Relaxed surfaces of ScRhSb (Pnma)

Miller indices refer to the conventional cell with roughly a = 6.9 Å, b = 4.4 Å, c = 7.5 Å. A slab's termination, or an adsorbate's site, needn't be the most stable one. Unless it was free, the lattice is the bulk crystal's, which may come from another functional.

A (101) slab (8 Rh, 8 Sb and 8 Sc atoms), relaxed in RPBE:
24
Lattice="4.4848 0 0 0 10.3725 0 0 0 23.1618" pbc="T T F"
Sb 1.121 0.209 7.361
Sc 3.364 2.158 7.754
Sb 1.121 4.231 7.779
Sc 1.121 7.473 7.841
Rh 3.364 5.509 8.159
Rh 3.364 9.536 8.443
Rh 1.121 2.121 9.564
Sb 3.364 7.421 9.969
Rh 1.121 5.939 10.079
Sc 1.121 9.496 10.348
Sc 3.364 4.104 10.454
Sb 3.364 1.093 10.626
Sb 1.121 4.769 12.536
Sc 1.121 1.759 12.708
Sc 3.364 6.739 12.814
Rh 3.364 10.295 13.083
Sb 1.121 8.813 13.193
Rh 3.364 3.741 13.598
Rh 1.121 6.699 14.719
Rh 1.121 0.353 15.002
Sc 3.364 8.761 15.321
Sb 3.364 1.631 15.383
Sc 1.121 3.705 15.408
Sb 3.364 5.654 15.801

A (101) slab with H added as an adsorbate (1 H, 16 Rh, 16 Sb and 16 Sc atoms), relaxed in RPBE with the first 24 atoms held:
49
Lattice="8.9696 0 0 0 10.3725 0 0 0 23.1618" pbc="T T F"
Sb 1.121 0.209 6.111
Sb 5.606 0.209 6.111
Sc 3.364 2.158 6.504
Sc 7.848 2.158 6.504
Sb 1.121 4.231 6.529
Sb 5.606 4.231 6.529
Sc 1.121 7.473 6.591
Sc 5.606 7.473 6.591
Rh 3.364 5.509 6.909
Rh 7.848 5.509 6.909
Rh 3.364 9.536 7.193
Rh 7.848 9.536 7.193
Rh 1.121 2.121 8.314
Rh 5.606 2.121 8.314
Sb 3.364 7.421 8.719
Sb 7.848 7.421 8.719
Rh 1.121 5.939 8.829
Rh 5.606 5.939 8.829
Sc 1.121 9.496 9.098
Sc 5.606 9.496 9.098
Sc 3.364 4.104 9.204
Sc 7.848 4.104 9.204
Sb 3.364 1.093 9.376
Sb 7.848 1.093 9.376
Sb 1.106 4.839 11.344
Sb 5.608 4.754 11.288
Sc 1.153 1.8 11.44
Sc 5.569 1.741 11.461
Sc 7.818 6.739 11.547
Sc 3.377 6.757 11.554
Rh 7.845 0.082 11.89
Sb 1.078 8.855 11.9
Rh 3.351 10.31 11.87
Sb 5.63 8.849 11.951
Rh 7.846 3.576 12.313
Rh 3.357 3.69 12.323
Rh 5.595 6.712 13.458
Rh 1.106 6.822 13.573
Rh 1.115 0.397 13.748
Rh 5.597 0.333 13.804
Sc 3.319 8.756 14.068
Sc 7.872 8.758 14.077
Sb 3.366 1.622 14.175
Sc 5.599 3.639 14.16
Sc 1.113 3.665 14.161
Sb 7.831 1.607 14.271
Sb 3.373 5.592 14.49
Sb 7.821 5.557 14.456
H 1.106 7.965 14.793

A (101) slab with H added as an adsorbate (1 H, 16 Rh, 16 Sb and 16 Sc atoms), relaxed in RPBE with the first 24 atoms held:
49
Lattice="8.9696 0 0 0 10.3725 0 0 0 23.1618" pbc="T T F"
Sb 1.121 0.209 6.111
Sb 5.606 0.209 6.111
Sc 3.364 2.158 6.504
Sc 7.848 2.158 6.504
Sb 1.121 4.231 6.529
Sb 5.606 4.231 6.529
Sc 1.121 7.473 6.591
Sc 5.606 7.473 6.591
Rh 3.364 5.509 6.909
Rh 7.848 5.509 6.909
Rh 3.364 9.536 7.193
Rh 7.848 9.536 7.193
Rh 1.121 2.121 8.314
Rh 5.606 2.121 8.314
Sb 3.364 7.421 8.719
Sb 7.848 7.421 8.719
Rh 1.121 5.939 8.829
Rh 5.606 5.939 8.829
Sc 1.121 9.496 9.098
Sc 5.606 9.496 9.098
Sc 3.364 4.104 9.204
Sc 7.848 4.104 9.204
Sb 3.364 1.093 9.376
Sb 7.848 1.093 9.376
Sb 1.121 4.705 11.207
Sb 5.606 4.704 11.221
Sc 1.121 1.726 11.413
Sc 5.606 1.721 11.421
Sc 3.386 6.819 11.525
Sc 7.826 6.819 11.525
Rh 3.341 10.227 11.815
Rh 7.871 10.227 11.815
Sb 1.121 8.74 11.937
Sb 5.606 8.764 12.133
Rh 3.357 4.201 12.644
Rh 7.855 4.201 12.644
Rh 1.121 6.399 13.299
Rh 5.606 6.366 13.367
Rh 5.606 0.482 13.715
Rh 1.121 0.267 13.853
Sb 3.326 1.708 13.864
Sb 7.886 1.708 13.864
Sc 3.192 8.802 14.178
Sc 8.02 8.802 14.178
Sc 1.121 3.736 14.287
Sc 5.606 3.734 14.25
Sb 3.336 5.853 14.875
Sb 7.876 5.853 14.875
H 1.121 9.408 15.075

A (101) slab (16 Rh, 16 Sb and 16 Sc atoms), relaxed in RPBE with the first 24 atoms held:
48
Lattice="8.9696 0 0 0 10.3725 0 0 0 23.1618" pbc="T T F"
Sb 1.121 0.209 6.111
Sb 5.606 0.209 6.111
Sc 3.364 2.158 6.504
Sc 7.848 2.158 6.504
Sb 1.121 4.231 6.529
Sb 5.606 4.231 6.529
Sc 1.121 7.473 6.591
Sc 5.606 7.473 6.591
Rh 3.364 5.509 6.909
Rh 7.848 5.509 6.909
Rh 3.364 9.536 7.193
Rh 7.848 9.536 7.193
Rh 1.121 2.121 8.314
Rh 5.606 2.121 8.314
Sb 3.364 7.421 8.719
Sb 7.848 7.421 8.719
Rh 1.121 5.939 8.829
Rh 5.606 5.939 8.829
Sc 1.121 9.496 9.098
Sc 5.606 9.496 9.098
Sc 3.364 4.104 9.204
Sc 7.848 4.104 9.204
Sb 3.364 1.093 9.376
Sb 7.848 1.093 9.376
Sb 1.121 4.776 11.29
Sb 5.606 4.774 11.29
Sc 1.121 1.764 11.461
Sc 5.606 1.763 11.462
Sc 3.365 6.748 11.56
Sc 7.847 6.748 11.56
Rh 3.362 10.326 11.847
Rh 7.85 10.326 11.847
Sb 1.121 8.826 11.939
Sb 5.606 8.829 11.943
Rh 3.363 3.731 12.348
Rh 7.849 3.731 12.348
Rh 1.121 6.714 13.472
Rh 5.606 6.711 13.469
Rh 1.121 0.356 13.764
Rh 5.606 0.363 13.762
Sc 3.359 8.772 14.069
Sc 7.853 8.772 14.069
Sb 3.363 1.637 14.156
Sb 7.849 1.637 14.156
Sc 1.121 3.705 14.164
Sc 5.606 3.704 14.164
Sb 3.364 5.652 14.537
Sb 7.848 5.652 14.537
